Relaxed structures from a DFT study of these cases:
- Ge in place of one Ru atom in the top plane of the stepped Ru(10-15) surface
- Ge in place of one Ru atom 0.8 Å below the stepped Ru(10-15) surface
- Ge in place of one Ru atom 2.3 Å below the stepped Ru(10-15) surface
- Ge in place of one Ru atom 3.9 Å below the stepped Ru(10-15) surface

They can include metastable forms, forms that only their symmetry keeps from distorting, and reference structures, such as a clean host or a free molecule. Many lattices were held, and may come from another functional. Learned potentials proposed many of the starting structures, and made any amorphous part.

A slab (1 Ge and 77 Ru atoms), relaxed in rev-vdW-DF2 with the first 21 atoms held:
78
Lattice="12.5576 0 0 -0.8766 8.0795 0 0 0 23.3" pbc="T T F"
Ru 1.042 0.113 5.5
Ru 0.75 2.806 5.5
Ru 0.458 5.499 5.5
Ru 6.737 2.093 5.634
Ru 6.444 4.787 5.634
Ru 6.152 7.48 5.634
Ru 11.262 1.222 6.303
Ru 10.97 3.915 6.303
Ru 10.678 6.608 6.303
Ru 4.691 0.509 6.437
Ru 4.399 3.202 6.437
Ru 4.107 5.895 6.437
Ru 8.925 2.331 7.106
Ru 8.632 5.024 7.106
Ru 8.34 7.717 7.106
Ru 2.354 1.618 7.24
Ru 2.061 4.311 7.24
Ru 1.769 7.004 7.24
Ru 6.879 0.746 7.909
Ru 6.587 3.439 7.909
Ru 6.295 6.133 7.909
Ru 0.292 0.03 7.946
Ru 0.003 2.725 7.945
Ru -0.29 5.416 7.945
Ru 4.54 1.851 8.667
Ru 4.239 4.547 8.659
Ru 3.954 7.245 8.667
Ru 10.531 1.144 8.795
Ru 10.239 3.836 8.795
Ru 9.946 6.53 8.794
Ru 2.496 0.27 9.495
Ru 2.206 2.965 9.496
Ru 1.912 5.656 9.496
Ru 8.196 2.255 9.613
Ru 7.902 4.946 9.618
Ru 7.612 7.638 9.614
Ru 0.143 1.377 10.252
Ru -0.139 4.073 10.253
Ru -0.437 6.764 10.252
Ru 6.142 0.666 10.443
Ru 5.855 3.354 10.418
Ru 5.561 6.059 10.417
Ru 10.374 2.485 11.098
Ru 10.082 5.183 11.094
Ru 9.791 7.88 11.096
Ru 3.795 1.768 11.232
Ru 3.51 4.467 11.24
Ru 3.21 7.165 11.232
Ru 8.343 0.907 11.901
Ru 8.048 3.599 11.906
Ru 7.755 6.292 11.905
Ru 1.759 0.19 12.031
Ru 1.456 2.884 12.018
Ru 1.165 5.576 12.02
Ru 5.712 4.708 12.645
Ru 6.002 2.025 12.701
Ru 5.419 7.388 12.702
Ru 11.989 1.303 12.811
Ru 11.699 3.998 12.807
Ru 11.399 6.693 12.811
Ru 3.62 3.12 13.508
Ru 3.331 5.805 13.507
Ru 3.935 0.426 13.551
Ru 9.611 2.412 13.665
Ru 9.33 5.102 13.652
Ru 9.03 7.789 13.662
Ru 1.56 1.53 14.241
Ru 1.268 4.226 14.228
Ru 0.969 6.918 14.242
Ru 7.552 0.82 14.371
Ru 7.346 3.497 14.356
Ru 7.049 6.242 14.356
Ru 11.861 2.656 14.956
Ru 11.569 5.342 14.959
Ru 11.282 8.043 14.959
Ru 5.326 1.905 15.135
Ru 4.734 7.361 15.134
Ge 5.046 4.635 15.185

A slab (1 Ge and 77 Ru atoms), relaxed in rev-vdW-DF2 with the first 21 atoms held:
78
Lattice="12.5576 0 0 -0.8766 8.0795 0 0 0 23.3" pbc="T T F"
Ru 1.042 0.113 5.5
Ru 0.75 2.806 5.5
Ru 0.458 5.499 5.5
Ru 6.737 2.093 5.634
Ru 6.444 4.787 5.634
Ru 6.152 7.48 5.634
Ru 11.262 1.222 6.303
Ru 10.97 3.915 6.303
Ru 10.678 6.608 6.303
Ru 4.691 0.509 6.437
Ru 4.399 3.202 6.437
Ru 4.107 5.895 6.437
Ru 8.925 2.331 7.106
Ru 8.632 5.024 7.106
Ru 8.34 7.717 7.106
Ru 2.354 1.618 7.24
Ru 2.061 4.311 7.24
Ru 1.769 7.004 7.24
Ru 6.879 0.746 7.909
Ru 6.587 3.439 7.909
Ru 6.295 6.133 7.909
Ru 0.292 0.03 7.952
Ru 0 2.724 7.952
Ru -0.291 5.416 7.952
Ru 4.531 1.854 8.654
Ru 4.241 4.549 8.658
Ru 3.949 7.239 8.658
Ru 10.531 1.143 8.794
Ru 10.239 3.837 8.794
Ru 9.945 6.529 8.799
Ru 2.494 0.271 9.492
Ru 2.2 2.961 9.494
Ru 1.916 5.656 9.501
Ru 8.191 2.252 9.616
Ru 7.896 4.944 9.606
Ru 7.604 7.638 9.605
Ru 0.145 1.377 10.263
Ru -0.148 4.07 10.263
Ru -0.437 6.764 10.259
Ru 6.136 0.672 10.412
Ru 5.845 3.354 10.411
Ru 5.556 6.051 10.43
Ru 10.372 2.49 11.091
Ru 10.076 5.183 11.096
Ru 9.782 7.87 11.094
Ru 3.795 1.771 11.242
Ru 3.501 4.463 11.231
Ru 3.209 7.161 11.231
Ru 8.34 0.901 11.891
Ru 8.047 3.601 11.891
Ru 7.726 6.288 11.893
Ru 1.756 0.188 12.014
Ru 1.466 2.883 12.017
Ru 1.171 5.575 12.015
Ru 6.003 2.014 12.691
Ru 5.716 4.705 12.657
Ru 5.424 7.4 12.657
Ru 11.97 1.29 12.832
Ru 11.68 4.004 12.835
Ru 11.397 6.688 12.835
Ru 3.347 5.809 13.519
Ru 3.929 0.426 13.556
Ru 3.637 3.116 13.557
Ru 9.366 5.082 13.632
Ru 9.07 7.817 13.631
Ru 9.632 2.407 13.651
Ru 1.57 1.533 14.223
Ru 1.28 4.225 14.227
Ru 1.006 6.913 14.228
Ru 7.561 0.877 14.358
Ru 7.282 3.459 14.358
Ge 7.159 6.226 14.549
Ru 11.886 2.654 14.977
Ru 11.621 5.353 14.989
Ru 11.333 8.042 14.986
Ru 5.322 1.938 15.129
Ru 5.087 4.659 15.08
Ru 4.804 7.31 15.08

A slab (1 Ge and 77 Ru atoms), relaxed in rev-vdW-DF2 with the first 21 atoms held:
78
Lattice="12.5576 0 0 -0.8766 8.0795 0 0 0 23.3" pbc="T T F"
Ru 1.042 0.113 5.5
Ru 0.75 2.806 5.5
Ru 0.458 5.499 5.5
Ru 6.737 2.093 5.634
Ru 6.444 4.787 5.634
Ru 6.152 7.48 5.634
Ru 11.262 1.222 6.303
Ru 10.97 3.915 6.303
Ru 10.678 6.608 6.303
Ru 4.691 0.509 6.437
Ru 4.399 3.202 6.437
Ru 4.107 5.895 6.437
Ru 8.925 2.331 7.106
Ru 8.632 5.024 7.106
Ru 8.34 7.717 7.106
Ru 2.354 1.618 7.24
Ru 2.061 4.311 7.24
Ru 1.769 7.004 7.24
Ru 6.879 0.746 7.909
Ru 6.587 3.439 7.909
Ru 6.295 6.133 7.909
Ru 0.29 0.028 7.945
Ru -0.002 2.725 7.944
Ru -0.29 5.416 7.95
Ru 4.537 1.853 8.661
Ru 4.245 4.548 8.661
Ru 3.954 7.24 8.663
Ru 10.535 1.142 8.816
Ru 10.239 3.835 8.788
Ru 9.947 6.532 8.788
Ru 2.498 0.27 9.491
Ru 2.204 2.965 9.491
Ru 1.916 5.658 9.493
Ru 8.189 2.252 9.616
Ru 7.893 4.943 9.608
Ru 7.606 7.639 9.616
Ru 0.158 1.379 10.222
Ru -0.142 4.07 10.244
Ru -0.435 6.764 10.244
Ru 6.152 0.666 10.434
Ru 5.851 3.361 10.426
Ru 5.554 6.05 10.427
Ru 10.363 2.494 11.083
Ru 10.072 5.182 11.076
Ru 9.779 7.869 11.083
Ru 3.792 1.771 11.24
Ru 3.5 4.455 11.234
Ru 3.205 7.171 11.234
Ru 8.349 0.908 11.909
Ru 8.052 3.591 11.907
Ru 7.754 6.298 11.906
Ru 1.772 0.166 12.018
Ru 1.474 2.91 12.019
Ru 1.166 5.575 12.017
Ru 6.004 2.015 12.695
Ru 5.712 4.708 12.697
Ru 5.42 7.397 12.693
Ge 11.971 1.302 12.755
Ru 11.691 4.057 12.807
Ru 11.411 6.629 12.807
Ru 3.624 3.117 13.548
Ru 3.339 5.809 13.536
Ru 3.913 0.426 13.55
Ru 9.36 5.105 13.616
Ru 9.588 2.431 13.724
Ru 9.011 7.764 13.722
Ru 1.563 1.532 14.218
Ru 1.278 4.241 14.231
Ru 0.989 6.902 14.231
Ru 7.558 0.819 14.369
Ru 7.271 3.499 14.365
Ru 6.978 6.22 14.364
Ru 11.801 2.643 14.915
Ru 11.22 8.038 14.913
Ru 11.604 5.35 14.998
Ru 5.317 1.939 15.116
Ru 5.03 4.632 15.116
Ru 4.733 7.322 15.112

A slab (1 Ge and 77 Ru atoms), relaxed in rev-vdW-DF2 with the first 21 atoms held:
78
Lattice="12.5576 0 0 -0.8766 8.0795 0 0 0 23.3" pbc="T T F"
Ru 1.042 0.113 5.5
Ru 0.75 2.806 5.5
Ru 0.458 5.499 5.5
Ru 6.737 2.093 5.634
Ru 6.444 4.787 5.634
Ru 6.152 7.48 5.634
Ru 11.262 1.222 6.303
Ru 10.97 3.915 6.303
Ru 10.678 6.608 6.303
Ru 4.691 0.509 6.437
Ru 4.399 3.202 6.437
Ru 4.107 5.895 6.437
Ru 8.925 2.331 7.106
Ru 8.632 5.024 7.106
Ru 8.34 7.717 7.106
Ru 2.354 1.618 7.24
Ru 2.061 4.311 7.24
Ru 1.769 7.004 7.24
Ru 6.879 0.746 7.909
Ru 6.587 3.439 7.909
Ru 6.295 6.133 7.909
Ru -0.004 2.728 7.947
Ru -0.295 5.413 7.947
Ru 0.294 0.03 7.951
Ru 4.234 4.547 8.633
Ru 4.536 1.853 8.653
Ru 3.951 7.243 8.654
Ru 10.523 1.143 8.795
Ru 10.238 3.836 8.798
Ru 9.944 6.531 8.795
Ru 2.49 0.272 9.489
Ru 2.194 2.969 9.48
Ru 1.901 5.65 9.481
Ru 8.181 2.263 9.624
Ru 7.896 4.944 9.617
Ru 7.602 7.626 9.624
Ru 0.14 1.374 10.252
Ru -0.145 4.072 10.252
Ru -0.44 6.766 10.25
Ru 6.137 0.666 10.437
Ru 5.867 3.345 10.429
Ru 5.569 6.07 10.427
Ru 10.369 2.487 11.091
Ru 10.078 5.182 11.092
Ru 9.787 7.876 11.095
Ru 3.808 1.726 11.234
Ge 3.509 4.469 11.249
Ru 3.211 7.214 11.235
Ru 8.34 0.905 11.911
Ru 8.054 3.603 11.908
Ru 7.762 6.289 11.905
Ru 1.753 0.191 12.018
Ru 1.437 2.882 12.031
Ru 1.145 5.573 12.032
Ru 6.015 2.014 12.71
Ru 5.715 4.707 12.728
Ru 5.431 7.403 12.709
Ru 11.996 1.314 12.813
Ru 11.688 3.996 12.83
Ru 11.412 6.683 12.816
Ru 3.928 0.427 13.544
Ru 9.634 2.403 13.645
Ru 3.646 3.121 13.576
Ru 9.339 5.105 13.649
Ru 3.354 5.815 13.573
Ru 9.053 7.798 13.648
Ru 1.566 1.541 14.236
Ru 0.984 6.909 14.238
Ru 1.264 4.225 14.251
Ru 7.557 0.821 14.379
Ru 7.291 3.514 14.372
Ru 6.997 6.21 14.371
Ru 11.881 2.65 14.979
Ru 11.587 5.356 14.979
Ru 11.287 8.042 14.964
Ru 5.323 1.939 15.124
Ru 5.045 4.635 15.127
Ru 4.738 7.326 15.124
